Relaxed surfaces of Cu3Ru4O12 (Im-3)

Miller indices refer to the conventional cell with roughly a = 7.4 Å. A slab's termination, or an adsorbate's site, needn't be the most stable one. Unless it was free, the lattice is the bulk crystal's, which may come from another functional.

A (110) slab (6 Cu, 24 O and 8 Ru atoms, net moment 13.7 μB), relaxed in r2SCAN with the first 15 atoms held:
38
Lattice="6.3571 0 0 -2.119 5.9936 0 0 0 24.0886" pbc="T T F"
Ru 1.06 1.498 10.731
Cu 4.238 1.498 10.731
O 1.537 3.408 10.699
Cu 0 4.495 10.731
Ru 3.179 4.495 10.731
O -1.537 5.582 10.762
O -0.582 2.015 11.688
O 2.145 5.871 11.688
O 2.093 1.357 12.401
O 3.656 3.568 12.401
O -0.026 4.513 12.614
Ru 3.179 0 13.326
Ru -1.06 2.997 13.326
Cu 2.119 2.997 13.326
O 4.264 1.48 14.039
O 1.644 0.476 7.209
O 4.338 4.285 7.209
O 4.203 1.523 7.496
Cu -2.068 5.957 8.057
Ru 3.109 0.105 8.186
Ru 5.176 3.027 8.186
O 0.084 4.436 8.832
O 0.081 1.628 9.024
O 2.73 5.374 9.024
O 2.716 0.97 9.804
O 4.229 3.109 9.804
O 0.607 2.376 14.212
O 2.201 4.629 14.212
O 2.122 0.128 15.028
O 4.824 3.95 15.028
Cu 4.236 1.5 15.948
Ru 0.995 1.583 15.874
Ru 3.077 4.527 15.874
Cu 0.011 4.487 15.991
O 5.771 0.415 16.079
O 2.716 2.575 16.135
O 0.044 2.817 16.84
O 1.597 5.013 16.84

A (110) slab (6 Cu, 24 O and 8 Ru atoms, net moment 13.7 μB), relaxed in r2SCAN with the first 25 atoms held:
38
Lattice="6.3571 0 0 -2.119 5.9936 0 0 0 24.0886" pbc="T T F"
O 1.644 0.476 5.959
O 4.338 4.285 5.959
O 4.203 1.523 6.246
Cu -2.068 5.957 6.807
Ru 3.109 0.105 6.936
Ru 5.176 3.027 6.936
O 0.084 4.436 7.582
O 0.081 1.628 7.774
O 2.73 5.374 7.774
O 2.716 0.97 8.554
O 4.229 3.109 8.554
O 1.537 3.408 9.449
Ru 1.06 1.498 9.481
Cu 4.238 1.498 9.481
Cu 0 4.495 9.481
Ru 3.179 4.495 9.481
O -1.537 5.582 9.512
O -0.582 2.015 10.438
O 2.145 5.871 10.438
O 2.093 1.357 11.151
O 3.656 3.568 11.151
O -0.026 4.513 11.364
Ru 3.179 0 12.076
Ru -1.06 2.997 12.076
Cu 2.119 2.997 12.076
O 4.338 1.427 12.768
O 0.61 2.378 12.963
O 2.199 4.626 12.963
O 2.128 0.128 13.777
O 4.827 3.945 13.777
Ru 0.997 1.581 14.622
Ru 3.08 4.527 14.622
Cu 4.243 1.495 14.684
Cu 0.016 4.484 14.741
O 5.778 0.409 14.837
O 2.723 2.57 14.865
O 0.052 2.815 15.591
O 1.601 5.006 15.591

A (110) slab with Cl added as an adsorbate (1 Cl, 6 Cu, 24 O and 8 Ru atoms, net moment 14.7 μB), relaxed in r2SCAN with the first 25 atoms held:
39
Lattice="6.3571 0 0 -2.119 5.9936 0 0 0 24.0886" pbc="T T F"
O 1.644 0.476 5.959
O 4.338 4.285 5.959
O 4.203 1.523 6.246
Cu -2.068 5.957 6.807
Ru 3.109 0.105 6.936
Ru 5.176 3.027 6.936
O 0.084 4.436 7.582
O 0.081 1.628 7.774
O 2.73 5.374 7.774
O 2.716 0.97 8.554
O 4.229 3.109 8.554
O 1.537 3.408 9.449
Ru 1.06 1.498 9.481
Cu 4.238 1.498 9.481
Cu 0 4.495 9.481
Ru 3.179 4.495 9.481
O -1.537 5.582 9.512
O -0.582 2.015 10.438
O 2.145 5.871 10.438
O 2.093 1.357 11.151
O 3.656 3.568 11.151
O -0.026 4.513 11.364
Ru 3.179 0 12.076
Ru -1.06 2.997 12.076
Cu 2.119 2.997 12.076
O 4.277 1.466 12.748
O 0.603 2.35 12.933
O 2.166 4.637 12.983
O 2.115 0.112 13.732
O 4.845 3.924 13.737
Ru 0.996 1.579 14.598
O 5.742 0.461 14.709
Cu 4.221 1.519 14.662
Cu 0.001 4.495 14.743
Ru 3.103 4.539 14.735
O 2.705 2.566 14.86
O 0.116 2.815 15.559
O 1.569 5.063 15.568
Cl 4.318 4.461 16.705

A (110) slab with Cl added as an adsorbate (1 Cl, 6 Cu, 24 O and 8 Ru atoms, net moment 12.9 μB), relaxed in r2SCAN with the first 27 atoms held:
39
Lattice="6.3571 0 0 -2.119 5.9936 0 0 0 24.0886" pbc="T T F"
O 0.044 2.817 5.998
O 1.597 5.013 5.998
O 2.716 2.575 6.704
O 5.771 0.415 6.76
Cu 0.011 4.487 6.847
Cu 4.236 1.5 6.89
Ru 0.995 1.583 6.964
Ru 3.077 4.527 6.964
O 2.122 0.128 7.811
O 4.824 3.95 7.811
O 0.607 2.376 8.627
O 2.201 4.629 8.627
O 4.264 1.48 8.8
Ru 3.179 0 9.512
Ru -1.06 2.997 9.512
Cu 2.119 2.997 9.512
O -0.026 4.513 10.225
O 2.093 1.357 10.438
O 3.656 3.568 10.438
O -0.582 2.015 11.151
O 2.145 5.871 11.151
Ru 1.06 1.498 12.108
Cu 4.238 1.498 12.108
O 1.537 3.408 12.139
Cu 0 4.495 12.108
Ru 3.179 4.495 12.108
O -1.537 5.582 12.076
O 2.709 0.982 13.027
O 4.231 3.138 13.028
O 0.07 1.605 13.78
O 2.682 5.412 13.785
O 0.101 4.453 13.975
Ru 3.13 0.138 14.67
Ru -1.076 3.054 14.748
Cu -2.094 5.956 14.739
O 4.198 1.515 15.304
O 4.232 4.291 15.54
O 1.656 0.339 15.602
Cl 0.343 2.933 16.526
